Relaxed structures from a DFT study of S substituting for Ti at the (113) twin boundary in C54 TiSi2

They can include metastable forms and reference structures, such as a clean host or a free molecule. Learned potentials proposed many of the starting structures, and made any amorphous part.

A periodic cell (1 S, 96 Si and 47 Ti atoms), relaxed in r2SCAN with the first 20 atoms held:
144
Lattice="9.5151 0 0 3.6002 7.5218 0 0 0 28.5201" pbc="T T T"
Si 4.846 6.03 0.62
Si 9.604 6.03 0.62
Si 2.332 2.714 0.798
Si 7.089 2.714 0.798
Si 7.17 7.119 0.988
Si 11.927 7.119 0.988
Ti 4.736 3.611 1.325
Ti 9.494 3.611 1.325
Ti 1.089 0.76 1.959
Ti 5.847 0.76 1.959
Si 5.851 3.106 26.731
Si 10.609 3.106 26.731
Si 4.641 5.986 26.879
Si 9.398 5.986 26.879
Ti 3.598 1.864 27.319
Ti 8.355 1.864 27.319
Si 1.187 0.91 28.019
Si 5.945 0.91 28.019
Ti 2.397 4.916 28.019
Ti 7.155 4.916 28.019
Si 2.346 4.867 2.132
Si 7.104 4.867 2.131
Si 3.523 1.89 2.759
Si 8.281 1.891 2.758
Si 4.789 5.922 3.013
Si 9.549 5.92 3.013
Si 5.928 3.068 3.506
Si 10.682 3.072 3.506
Ti 7.137 7.05 3.668
Ti 11.893 7.051 3.666
Ti 3.53 4.156 4.302
Ti 8.288 4.158 4.303
Si 1.124 0.714 4.49
Si 5.879 0.713 4.492
Si 5.928 5.314 5.118
Si 10.681 5.315 5.124
Si 3.571 1.806 5.263
Si 8.325 1.809 5.26
Si 3.596 6.422 5.831
Si 8.355 6.419 5.844
Ti 5.928 2.948 6.042
Ti 10.69 2.948 6.045
Ti 2.348 0.047 6.624
Ti 7.107 0.045 6.62
Si 3.519 4.113 6.843
Si 8.297 4.109 6.841
Si 4.699 1.185 7.412
Si 9.463 1.188 7.4
Si 5.969 5.214 7.604
Si 10.735 5.206 7.624
Si 2.396 2.306 8.173
Si 7.156 2.289 8.159
Ti 3.557 6.36 8.374
Ti 8.344 6.353 8.399
Ti 4.752 3.441 8.958
Ti 9.501 3.46 8.998
Si 5.932 7.509 9.163
Si 10.665 7.498 9.174
Si 7.139 4.588 9.745
Si 2.307 4.622 9.824
Si 4.792 1.068 9.92
Si 9.517 1.1 9.894
Si 4.8 5.7 10.456
Ti 2.376 2.243 10.709
Ti 7.12 2.253 10.678
Si 9.527 5.735 10.655
Ti 11.958 6.816 11.289
Ti 7.115 6.83 11.355
Si 4.738 3.438 11.518
Si 9.524 3.442 11.578
Si 1.145 0.444 12
Si 5.986 0.364 12.023
Si 7.077 4.395 12.27
Si 2.501 4.369 12.453
Si 3.8 1.516 12.609
Si 8.452 1.525 12.612
Ti 4.744 5.565 12.959
Ti 6.006 2.529 13.728
Si 12 6.596 13.74
Ti 1.243 2.529 13.76
Si 6.351 7.212 13.889
S 8.624 6.016 14.253
Si 8.31 1.52 14.87
Si 3.821 1.577 14.924
Si 10.697 4.843 14.892
Si 5.967 4.833 15.021
Si 1.028 0.433 15.413
Si 6.031 0.402 15.358
Ti 3.607 3.941 15.557
Ti 8.371 3.966 15.606
Ti 11.983 6.737 16.204
Ti 7.326 6.752 16.236
Si 1.284 2.681 16.397
Si 6.03 2.704 16.42
Si 4.836 5.615 17.037
Si 9.68 5.583 17.098
Si 3.547 1.593 17.315
Si 8.326 1.58 17.291
Si 2.43 4.473 17.771
Si 7.197 4.481 17.797
Ti 1.225 0.467 17.96
Ti 5.976 0.469 17.954
Ti 4.823 3.369 18.584
Ti 9.591 3.355 18.575
Si 7.244 6.804 18.79
Si 12.001 6.806 18.766
Si 2.425 2.212 19.413
Si 7.192 2.207 19.402
Si 4.788 5.715 19.543
Si 9.542 5.706 19.564
Si 4.767 1.099 20.124
Si 9.52 1.098 20.12
Ti 2.431 4.572 20.321
Ti 7.185 4.568 20.332
Ti 6.011 7.474 20.911
Ti 10.771 7.472 20.908
Si 4.826 3.411 21.125
Si 9.586 3.412 21.124
Si 3.656 6.324 21.698
Si 8.409 6.325 21.707
Si 2.382 2.308 21.901
Si 7.139 2.308 21.898
Si 10.721 5.209 22.448
Si 5.957 5.213 22.45
Ti 4.786 1.154 22.664
Ti 9.545 1.153 22.661
Ti 3.603 4.069 23.265
Ti 8.36 4.07 23.266
Si 10.792 7.518 23.449
Si 6.035 7.518 23.452
Si 6.003 2.905 24.074
Si 10.76 2.905 24.075
Si 3.576 6.436 24.212
Si 8.334 6.435 24.215
Si 3.554 1.801 24.787
Si 8.312 1.801 24.784
Ti 6.003 5.251 24.983
Ti 10.761 5.252 24.982
Ti 1.201 0.699 25.588
Ti 5.96 0.699 25.589
Si 3.616 4.06 25.833
Si 8.374 4.06 25.833
Si 7.154 7.058 26.378
Si 11.913 7.058 26.376

A slab (1 S, 96 Si and 47 Ti atoms), relaxed in r2SCAN with the first 20 atoms held:
144
Lattice="9.5151 0 0 3.6002 7.5218 0 0 0 40.75" pbc="T T F"
Si 5.832 3.123 18.405
Si 10.589 3.123 18.405
Si 4.633 6.003 18.535
Si 9.391 6.003 18.535
Ti 3.577 1.875 18.972
Ti 8.335 1.875 18.972
Si 1.158 0.936 19.682
Si 5.915 0.936 19.682
Ti 2.395 4.929 19.682
Ti 7.152 4.929 19.682
Si 4.847 6.037 20.796
Si 9.605 6.037 20.796
Si 2.337 2.722 20.983
Si 7.095 2.722 20.983
Si 7.171 7.128 21.169
Si 11.928 7.128 21.169
Ti 4.743 3.61 21.492
Ti 9.501 3.61 21.492
Ti 1.103 0.764 22.145
Ti 5.861 0.764 22.145
Si 3.616 1.437 6.501
Si 8.376 1.437 6.501
Si 5.986 4.774 6.723
Si 10.743 4.774 6.723
Si 1.205 0.368 7.07
Si 5.963 0.368 7.071
Ti 3.625 3.853 7.303
Ti 8.383 3.853 7.303
Si 5.994 2.652 7.944
Si 10.751 2.652 7.944
Ti 7.216 6.765 7.853
Ti 11.973 6.765 7.853
Si 4.797 5.711 8.592
Si 9.555 5.711 8.592
Si 3.582 1.588 8.893
Si 8.339 1.589 8.893
Si 2.404 4.487 9.41
Si 7.161 4.486 9.41
Ti 1.211 0.486 9.661
Ti 5.969 0.486 9.661
Ti 4.811 3.352 10.214
Ti 9.568 3.352 10.214
Si 7.215 6.82 10.403
Si 11.973 6.82 10.403
Si 2.437 2.229 11.026
Si 7.194 2.229 11.026
Si 4.76 5.723 11.156
Si 9.517 5.723 11.156
Si 4.736 1.112 11.779
Si 9.493 1.112 11.779
Ti 2.406 4.582 11.959
Ti 7.163 4.582 11.959
Ti 5.987 7.486 12.543
Ti 10.745 7.486 12.543
Si 4.802 3.428 12.766
Si 9.56 3.428 12.766
Si 3.64 6.334 13.337
Si 8.398 6.334 13.337
Si 2.361 2.324 13.533
Si 7.118 2.324 13.533
Si 5.945 5.223 14.09
Si 10.703 5.223 14.09
Ti 4.767 1.169 14.316
Ti 9.524 1.169 14.316
Ti 3.588 4.081 14.92
Ti 8.345 4.081 14.92
Si 2.417 0.014 15.095
Si 7.175 0.014 15.095
Si 5.989 2.917 15.717
Si 10.746 2.917 15.717
Si 3.559 6.45 15.858
Si 8.316 6.45 15.858
Si 3.534 1.816 16.439
Si 8.292 1.816 16.439
Ti 5.987 5.264 16.627
Ti 10.744 5.264 16.627
Ti 1.187 0.714 17.243
Ti 5.945 0.714 17.243
Si 3.605 4.074 17.487
Si 8.362 4.074 17.487
Si 7.143 7.067 18.028
Si 11.901 7.067 18.029
Si 2.359 4.872 22.315
Si 7.117 4.875 22.313
Si 3.534 1.903 22.944
Si 8.289 1.903 22.947
Si 4.798 5.928 23.193
Si 9.556 5.928 23.191
Si 5.937 3.081 23.688
Si 10.695 3.076 23.694
Ti 7.148 7.06 23.845
Ti 11.906 7.059 23.852
Ti 3.539 4.166 24.49
Ti 8.295 4.167 24.485
Si 1.137 0.719 24.683
Si 5.893 0.725 24.676
Si 5.933 5.325 25.301
Si 10.69 5.32 25.297
Si 3.578 1.815 25.453
Si 8.349 1.821 25.452
Si 3.606 6.433 26.029
Si 8.366 6.432 26.012
Ti 5.948 2.957 26.234
Ti 10.703 2.957 26.25
Ti 2.353 0.061 26.829
Ti 7.117 0.068 26.808
Si 3.546 4.111 27.037
Si 8.291 4.121 27.025
Si 4.712 1.206 27.591
Si 9.467 1.215 27.617
Si 5.98 5.21 27.78
Si 10.742 5.234 27.776
Si 2.409 2.3 28.403
Si 7.166 2.323 28.394
Ti 8.329 6.375 28.549
Ti 3.598 6.389 28.573
Ti 4.749 3.458 29.186
Ti 9.537 3.479 29.151
Si 10.691 7.514 29.34
Si 5.953 7.491 29.392
Si 2.362 4.632 29.918
Si 7.108 4.583 29.948
Si 4.736 1.083 30.084
Si 9.535 1.145 30.163
Si 4.821 5.619 30.696
Si 9.562 5.746 30.658
Ti 7.161 2.183 30.968
Ti 2.392 2.252 30.997
Ti 11.936 6.889 31.45
Ti 7.167 6.782 31.576
Si 9.64 3.588 31.676
Si 4.607 3.392 31.817
Si 1.206 0.299 32.138
Si 5.784 0.43 32.176
Si 7.415 4.251 32.373
Si 2.365 4.533 32.366
Si 3.776 1.516 33.15
Ti 4.737 5.612 33.244
Ti 9.531 5.707 33.245
Si 7.62 0.7 33.539
S 1.651 1.881 33.653
Ti 6.012 2.7 33.792
Si 11.907 5.985 34.222
Si 7.071 5.43 34.276

A slab (1 S, 96 Si and 47 Ti atoms), relaxed in r2SCAN with the first 20 atoms held:
144
Lattice="9.5151 0 0 3.6002 7.5218 0 0 0 40.75" pbc="T T F"
Si 5.832 3.123 18.405
Si 10.589 3.123 18.405
Si 4.633 6.003 18.535
Si 9.391 6.003 18.535
Ti 3.577 1.875 18.972
Ti 8.335 1.875 18.972
Si 1.158 0.936 19.682
Si 5.915 0.936 19.682
Ti 2.395 4.929 19.682
Ti 7.152 4.929 19.682
Si 4.847 6.037 20.796
Si 9.605 6.037 20.796
Si 2.337 2.722 20.983
Si 7.095 2.722 20.983
Si 7.171 7.128 21.169
Si 11.928 7.128 21.169
Ti 4.743 3.61 21.492
Ti 9.501 3.61 21.492
Ti 1.103 0.764 22.145
Ti 5.861 0.764 22.145
Si 3.623 1.436 6.5
Si 8.381 1.436 6.5
Si 5.986 4.774 6.723
Si 10.744 4.774 6.723
Si 1.208 0.368 7.071
Si 5.965 0.368 7.071
Ti 3.626 3.852 7.303
Ti 8.383 3.852 7.303
Si 5.994 2.651 7.944
Si 10.752 2.652 7.944
Ti 7.216 6.764 7.853
Ti 11.974 6.764 7.853
Si 4.798 5.711 8.592
Si 9.555 5.711 8.592
Si 3.582 1.589 8.893
Si 8.34 1.589 8.893
Si 2.404 4.486 9.41
Si 7.162 4.486 9.41
Ti 1.212 0.486 9.661
Ti 5.97 0.486 9.661
Ti 4.811 3.352 10.214
Ti 9.569 3.352 10.214
Si 7.216 6.82 10.403
Si 11.974 6.82 10.403
Si 2.438 2.229 11.026
Si 7.195 2.229 11.026
Si 4.76 5.723 11.156
Si 9.518 5.723 11.156
Si 4.736 1.111 11.779
Si 9.494 1.111 11.779
Ti 2.406 4.582 11.959
Ti 7.164 4.582 11.959
Ti 5.988 7.486 12.543
Ti 10.745 7.486 12.543
Si 4.802 3.428 12.766
Si 9.56 3.428 12.766
Si 3.641 6.334 13.337
Si 8.398 6.334 13.337
Si 2.361 2.324 13.533
Si 7.119 2.324 13.533
Si 5.945 5.222 14.09
Si 10.703 5.222 14.09
Ti 4.767 1.169 14.316
Ti 9.525 1.169 14.316
Ti 3.588 4.081 14.92
Ti 8.346 4.081 14.92
Si 2.418 0.014 15.095
Si 7.175 0.013 15.095
Si 5.989 2.917 15.717
Si 10.747 2.917 15.717
Si 3.559 6.45 15.858
Si 8.317 6.45 15.858
Si 3.535 1.815 16.439
Si 8.292 1.815 16.44
Ti 5.987 5.264 16.628
Ti 10.744 5.264 16.627
Ti 1.188 0.714 17.244
Ti 5.945 0.714 17.244
Si 3.605 4.074 17.487
Si 8.362 4.074 17.487
Si 7.144 7.067 18.028
Si 11.901 7.067 18.029
Si 2.36 4.873 22.316
Si 7.117 4.874 22.314
Si 3.534 1.903 22.945
Si 8.289 1.904 22.947
Si 4.798 5.926 23.192
Si 9.554 5.926 23.191
Si 5.936 3.081 23.688
Si 10.694 3.077 23.692
Ti 7.147 7.06 23.846
Ti 11.906 7.059 23.852
Ti 3.538 4.166 24.491
Ti 8.294 4.166 24.493
Si 1.138 0.72 24.681
Si 5.89 0.726 24.673
Si 5.931 5.326 25.304
Si 10.69 5.321 25.301
Si 3.579 1.817 25.453
Si 8.347 1.823 25.454
Si 3.607 6.43 26.026
Si 8.363 6.433 26.013
Ti 5.95 2.958 26.232
Ti 10.707 2.958 26.243
Ti 2.356 0.061 26.827
Ti 7.112 0.068 26.799
Si 3.542 4.11 27.04
Si 8.305 4.118 27.046
Si 4.715 1.212 27.592
Si 9.471 1.218 27.611
Si 5.979 5.214 27.782
Si 10.731 5.223 27.782
Si 2.395 2.305 28.405
Si 7.154 2.329 28.388
Ti 8.324 6.383 28.547
Ti 3.594 6.388 28.563
Ti 4.749 3.467 29.189
Ti 9.527 3.47 29.223
Si 7.086 0.002 29.315
Si 5.949 7.492 29.398
Si 2.347 4.644 29.933
Si 7.103 4.607 29.956
Si 4.739 1.094 30.085
Si 9.544 1.114 30.116
Si 4.805 5.625 30.69
Si 9.557 5.776 30.672
Ti 7.204 2.212 30.938
Ti 2.403 2.246 30.979
Ti 11.896 6.912 31.416
Ti 7.133 6.833 31.618
Si 4.606 3.393 31.816
Si 9.673 3.559 31.841
Si 1.128 0.288 32.13
Si 5.764 0.52 32.193
Si 7.413 4.296 32.367
Si 2.404 4.596 32.367
Si 3.807 1.55 33.185
Ti 4.765 5.595 33.242
Ti 9.549 5.773 33.246
S 1.1 2.114 33.332
Si 7.669 0.811 33.469
Ti 6.007 2.729 33.802
Si 11.944 6.113 34.18
Si 7.097 5.463 34.29

A slab (96 Si and 48 Ti atoms), relaxed in r2SCAN with the first 20 atoms held:
144
Lattice="9.5151 0 0 3.6002 7.5218 0 0 0 40.75" pbc="T T F"
Si 5.832 3.123 18.405
Si 10.589 3.123 18.405
Si 4.633 6.003 18.535
Si 9.391 6.003 18.535
Ti 3.577 1.875 18.972
Ti 8.335 1.875 18.972
Si 1.158 0.936 19.682
Si 5.915 0.936 19.682
Ti 2.395 4.929 19.682
Ti 7.152 4.929 19.682
Si 4.847 6.037 20.796
Si 9.605 6.037 20.796
Si 2.337 2.722 20.983
Si 7.095 2.722 20.983
Si 7.171 7.128 21.169
Si 11.928 7.128 21.169
Ti 4.743 3.61 21.492
Ti 9.501 3.61 21.492
Ti 1.103 0.764 22.145
Ti 5.861 0.764 22.145
Si 3.626 1.437 6.5
Si 8.384 1.437 6.5
Si 5.986 4.774 6.723
Si 10.744 4.774 6.723
Si 1.208 0.368 7.071
Si 5.966 0.368 7.071
Ti 3.626 3.852 7.303
Ti 8.383 3.852 7.303
Si 5.994 2.652 7.944
Si 10.752 2.652 7.944
Ti 7.216 6.765 7.853
Ti 11.974 6.765 7.853
Si 4.798 5.711 8.592
Si 9.555 5.711 8.592
Si 3.582 1.589 8.892
Si 8.34 1.589 8.892
Si 2.404 4.487 9.41
Si 7.162 4.487 9.41
Ti 1.212 0.486 9.661
Ti 5.97 0.486 9.661
Ti 4.811 3.353 10.214
Ti 9.569 3.353 10.214
Si 7.216 6.82 10.403
Si 11.974 6.82 10.403
Si 2.438 2.229 11.026
Si 7.195 2.229 11.026
Si 4.76 5.723 11.156
Si 9.518 5.723 11.156
Si 4.736 1.112 11.779
Si 9.494 1.112 11.779
Ti 2.406 4.583 11.959
Ti 7.164 4.583 11.959
Ti 5.988 7.487 12.543
Ti 10.745 7.487 12.543
Si 4.803 3.428 12.765
Si 9.56 3.428 12.765
Si 3.641 6.334 13.337
Si 8.398 6.334 13.337
Si 2.361 2.324 13.533
Si 7.119 2.324 13.533
Si 5.945 5.223 14.09
Si 10.703 5.223 14.09
Ti 4.767 1.169 14.316
Ti 9.525 1.169 14.315
Ti 3.588 4.081 14.92
Ti 8.346 4.081 14.92
Si 2.418 0.014 15.095
Si 7.175 0.014 15.095
Si 5.989 2.917 15.717
Si 10.747 2.917 15.717
Si 3.559 6.45 15.858
Si 8.316 6.45 15.858
Si 3.535 1.816 16.439
Si 8.293 1.816 16.439
Ti 5.987 5.264 16.627
Ti 10.745 5.264 16.627
Ti 1.188 0.714 17.243
Ti 5.945 0.714 17.243
Si 3.605 4.074 17.487
Si 8.362 4.074 17.487
Si 7.143 7.067 18.029
Si 11.901 7.067 18.028
Si 2.36 4.872 22.315
Si 7.115 4.874 22.312
Si 3.531 1.902 22.946
Si 8.288 1.902 22.947
Si 4.797 5.928 23.192
Si 9.558 5.929 23.194
Si 5.937 3.077 23.688
Si 10.694 3.078 23.692
Ti 7.148 7.058 23.847
Ti 11.906 7.059 23.851
Ti 3.536 4.167 24.49
Ti 8.295 4.168 24.485
Si 1.136 0.719 24.682
Si 5.893 0.723 24.678
Si 5.934 5.322 25.295
Si 10.691 5.324 25.306
Si 3.584 1.815 25.452
Si 8.346 1.816 25.455
Si 3.605 6.431 26.027
Si 8.362 6.437 26.022
Ti 5.946 2.955 26.235
Ti 10.704 2.956 26.245
Ti 2.355 0.064 26.826
Ti 7.111 0.068 26.82
Si 3.534 4.114 27.029
Si 8.297 4.121 27.014
Si 4.701 1.211 27.604
Si 9.466 1.203 27.618
Si 5.972 5.227 27.77
Si 10.755 5.238 27.796
Si 2.411 2.3 28.407
Si 7.175 2.313 28.384
Ti 3.597 6.366 28.576
Ti 8.345 6.384 28.573
Ti 4.763 3.462 29.146
Ti 9.529 3.474 29.121
Si 7.104 -0.001 29.367
Si 5.943 7.49 29.396
Si 7.108 4.602 29.896
Si 2.381 4.601 29.967
Si 4.774 1.093 30.124
Si 9.56 1.114 30.143
Si 4.79 5.671 30.721
Si 9.56 5.772 30.714
Ti 2.399 2.246 30.988
Ti 7.192 2.226 30.962
Ti 11.927 6.888 31.503
Si 4.844 3.378 31.643
Si 9.567 3.468 31.591
Ti 7.158 6.813 31.56
Si 1.22 0.362 32.209
Si 5.641 0.686 32.346
Si 7.391 4.383 32.289
Si 2.258 4.536 32.494
Ti 4.711 5.531 33.257
Ti 9.531 5.849 33.274
Si 7.672 0.898 33.535
Ti 10.501 2.516 33.58
Si 3.543 2.862 33.637
Ti 6.097 2.909 33.797
Si 7.105 5.512 34.242
Si 11.9 6.165 34.259

A slab (1 S, 96 Si and 47 Ti atoms), relaxed in r2SCAN with the first 20 atoms held:
144
Lattice="9.5151 0 0 3.6002 7.5218 0 0 0 40.75" pbc="T T F"
Si 5.832 3.123 18.405
Si 10.589 3.123 18.405
Si 4.633 6.003 18.535
Si 9.391 6.003 18.535
Ti 3.577 1.875 18.972
Ti 8.335 1.875 18.972
Si 1.158 0.936 19.682
Si 5.915 0.936 19.682
Ti 2.395 4.929 19.682
Ti 7.152 4.929 19.682
Si 4.847 6.037 20.796
Si 9.605 6.037 20.796
Si 2.337 2.722 20.983
Si 7.095 2.722 20.983
Si 7.171 7.128 21.169
Si 11.928 7.128 21.169
Ti 4.743 3.61 21.492
Ti 9.501 3.61 21.492
Ti 1.103 0.764 22.145
Ti 5.861 0.764 22.145
Si 3.614 1.438 6.501
Si 8.37 1.437 6.501
Si 5.986 4.774 6.723
Si 10.744 4.774 6.723
Si 1.203 0.368 7.07
Si 5.961 0.368 7.07
Ti 3.626 3.853 7.303
Ti 8.383 3.853 7.303
Si 5.994 2.652 7.944
Si 10.752 2.652 7.944
Ti 7.216 6.765 7.853
Ti 11.973 6.765 7.853
Si 4.797 5.711 8.592
Si 9.555 5.711 8.592
Si 3.582 1.589 8.893
Si 8.34 1.589 8.893
Si 2.404 4.487 9.41
Si 7.161 4.487 9.41
Ti 1.212 0.486 9.661
Ti 5.969 0.486 9.661
Ti 4.811 3.353 10.213
Ti 9.568 3.352 10.213
Si 7.216 6.82 10.403
Si 11.973 6.82 10.403
Si 2.437 2.229 11.026
Si 7.195 2.229 11.026
Si 4.76 5.723 11.156
Si 9.517 5.723 11.156
Si 4.736 1.112 11.779
Si 9.493 1.112 11.779
Ti 2.406 4.583 11.959
Ti 7.163 4.583 11.959
Ti 5.987 7.487 12.543
Ti 10.745 7.487 12.543
Si 4.802 3.428 12.765
Si 9.56 3.428 12.765
Si 3.64 6.334 13.337
Si 8.398 6.334 13.337
Si 2.361 2.324 13.533
Si 7.118 2.324 13.533
Si 5.945 5.223 14.09
Si 10.703 5.223 14.09
Ti 4.767 1.169 14.316
Ti 9.525 1.169 14.315
Ti 3.588 4.081 14.92
Ti 8.345 4.081 14.92
Si 2.417 0.014 15.095
Si 7.175 0.014 15.095
Si 5.989 2.917 15.717
Si 10.747 2.917 15.717
Si 8.316 6.45 15.858
Si 3.559 6.45 15.858
Si 3.534 1.816 16.439
Si 8.292 1.816 16.439
Ti 5.986 5.264 16.627
Ti 10.744 5.264 16.627
Ti 1.187 0.714 17.243
Ti 5.945 0.714 17.243
Si 3.604 4.074 17.487
Si 8.361 4.074 17.487
Si 7.143 7.066 18.029
Si 11.901 7.067 18.029
Si 2.357 4.874 22.315
Si 7.117 4.873 22.316
Si 3.531 1.9 22.944
Si 8.288 1.902 22.946
Si 4.798 5.928 23.195
Si 9.558 5.925 23.195
Si 5.934 3.077 23.69
Si 10.689 3.08 23.69
Ti 7.147 7.058 23.854
Ti 11.902 7.059 23.852
Ti 3.532 4.168 24.49
Ti 8.294 4.167 24.497
Si 1.131 0.72 24.676
Si 5.888 0.718 24.681
Si 5.933 5.325 25.302
Si 10.69 5.328 25.315
Si 3.575 1.818 25.447
Si 8.336 1.816 25.454
Si 3.602 6.436 26.026
Si 8.363 6.428 26.039
Ti 5.939 2.959 26.232
Ti 10.695 2.958 26.236
Ti 2.352 0.061 26.811
Ti 7.115 0.06 26.818
Si 3.53 4.123 27.021
Si 8.302 4.113 27.038
Si 4.712 1.186 27.587
Si 9.465 1.198 27.604
Si 5.978 5.236 27.788
Si 10.732 5.234 27.82
Si 2.406 2.311 28.368
Si 7.168 2.29 28.371
Ti 3.574 6.37 28.585
Ti 8.348 6.364 28.607
Ti 4.769 3.46 29.112
Ti 9.521 3.474 29.186
Si 5.915 7.517 29.365
Si 10.673 7.497 29.392
Si 7.122 4.589 29.937
Si 2.361 4.614 29.974
Si 4.746 1.091 30.051
Si 9.53 1.101 30.108
Si 4.791 5.717 30.701
Ti 2.401 2.239 30.914
Ti 7.152 2.25 30.919
Si 9.49 5.768 30.914
Si 4.784 3.41 31.642
Ti 7.095 6.889 31.561
Ti 11.89 6.916 31.596
Si 9.622 3.465 31.731
Si 5.876 0.388 32.18
Si 0.993 0.471 32.297
Si 7.204 4.46 32.393
Si 2.496 4.506 32.482
Si 3.81 1.558 33.002
Si 8.498 1.753 33.15
Ti 4.916 5.552 33.212
Ti 6.113 2.55 33.656
Ti 1.392 2.544 33.767
S 7.12 0.027 34.011
Si 2.4 0.06 34.15
Si 3.73 3.569 34.383

A slab (96 Si and 48 Ti atoms), relaxed in r2SCAN with the first 20 atoms held:
144
Lattice="9.5151 0 0 3.6002 7.5218 0 0 0 40.75" pbc="T T F"
Si 5.832 3.123 18.405
Si 10.589 3.123 18.405
Si 4.633 6.003 18.535
Si 9.391 6.003 18.535
Ti 3.577 1.875 18.972
Ti 8.335 1.875 18.972
Si 1.158 0.936 19.682
Si 5.915 0.936 19.682
Ti 2.395 4.929 19.682
Ti 7.152 4.929 19.682
Si 4.847 6.037 20.796
Si 9.605 6.037 20.796
Si 2.337 2.722 20.983
Si 7.095 2.722 20.983
Si 7.171 7.128 21.169
Si 11.928 7.128 21.169
Ti 4.743 3.61 21.492
Ti 9.501 3.61 21.492
Ti 1.103 0.764 22.145
Ti 5.861 0.764 22.145
Si 3.626 1.438 6.501
Si 8.384 1.437 6.501
Si 5.991 4.774 6.724
Si 10.748 4.773 6.724
Si 1.21 0.365 7.07
Si 5.968 0.366 7.07
Ti 3.63 3.853 7.304
Ti 8.387 3.853 7.304
Si 10.754 2.65 7.942
Si 5.996 2.65 7.942
Ti 7.219 6.765 7.854
Ti 11.976 6.765 7.854
Si 4.8 5.711 8.593
Si 9.558 5.711 8.593
Si 3.585 1.589 8.894
Si 8.342 1.589 8.894
Si 2.407 4.487 9.41
Si 7.165 4.487 9.41
Ti 1.215 0.486 9.661
Ti 5.972 0.486 9.661
Ti 4.814 3.353 10.213
Ti 9.572 3.352 10.213
Si 7.219 6.82 10.404
Si 11.977 6.82 10.404
Si 2.44 2.23 11.026
Si 7.198 2.23 11.026
Si 4.763 5.723 11.156
Si 9.52 5.723 11.156
Si 4.739 1.112 11.78
Si 9.496 1.112 11.779
Ti 2.409 4.583 11.959
Ti 7.166 4.583 11.959
Ti 5.99 7.487 12.543
Ti 10.748 7.487 12.543
Si 4.805 3.429 12.765
Si 9.562 3.428 12.765
Si 3.643 6.334 13.337
Si 8.4 6.334 13.337
Si 2.363 2.324 13.533
Si 7.12 2.324 13.533
Si 5.948 5.223 14.09
Si 10.705 5.223 14.09
Ti 4.769 1.169 14.316
Ti 9.527 1.169 14.316
Ti 3.59 4.081 14.92
Ti 8.348 4.081 14.92
Si 2.419 0.014 15.095
Si 7.176 0.014 15.095
Si 5.991 2.917 15.718
Si 10.748 2.917 15.717
Si 3.56 6.45 15.858
Si 8.318 6.45 15.858
Si 3.536 1.815 16.439
Si 8.294 1.815 16.439
Ti 5.987 5.264 16.628
Ti 10.745 5.264 16.627
Ti 1.188 0.714 17.243
Ti 5.946 0.714 17.243
Si 3.605 4.074 17.487
Si 8.363 4.074 17.487
Si 7.144 7.067 18.029
Si 11.902 7.067 18.029
Si 2.358 4.873 22.315
Si 7.118 4.874 22.314
Si 3.53 1.902 22.947
Si 8.29 1.9 22.945
Si 4.799 5.928 23.195
Si 9.557 5.927 23.194
Si 5.935 3.079 23.688
Si 10.694 3.076 23.692
Ti 7.147 7.058 23.851
Ti 11.904 7.057 23.852
Ti 3.537 4.165 24.49
Ti 8.296 4.167 24.49
Si 1.135 0.719 24.681
Si 5.889 0.722 24.676
Si 5.937 5.325 25.308
Si 10.691 5.324 25.311
Si 3.584 1.813 25.459
Si 8.339 1.817 25.451
Si 3.604 6.429 26.023
Si 8.36 6.436 26.027
Ti 5.94 2.958 26.231
Ti 10.701 2.954 26.239
Ti 2.354 0.059 26.827
Ti 7.111 0.06 26.809
Si 3.537 4.115 27.027
Si 8.304 4.117 27.028
Si 4.71 1.208 27.617
Si 9.468 1.197 27.598
Si 5.983 5.229 27.798
Si 10.747 5.225 27.806
Si 2.407 2.314 28.393
Si 7.167 2.314 28.361
Ti 3.582 6.37 28.576
Ti 8.334 6.381 28.579
Ti 4.769 3.458 29.137
Ti 9.521 3.461 29.164
Si 7.085 0.006 29.356
Si 5.932 7.52 29.399
Si 2.369 4.619 30.001
Si 7.127 4.615 29.967
Si 9.528 1.082 30.097
Si 4.796 1.091 30.155
Si 4.78 5.732 30.712
Si 9.55 5.732 30.697
Ti 7.167 2.272 30.902
Ti 2.374 2.254 30.957
Ti 11.851 6.885 31.527
Si 4.819 3.426 31.622
Ti 7.145 6.891 31.568
Si 9.537 3.428 31.728
Si 0.849 0.487 32.348
Si 5.958 0.52 32.352
Si 7.267 4.522 32.463
Si 2.401 4.621 32.632
Si 3.805 1.698 33.068
Si 8.39 1.898 33.174
Ti 4.894 5.557 33.227
Ti 9.501 5.655 33.155
Ti 5.997 2.794 33.719
Ti 1.369 2.563 33.773
Si 2.427 0.099 34.067
Si 3.585 3.692 34.508
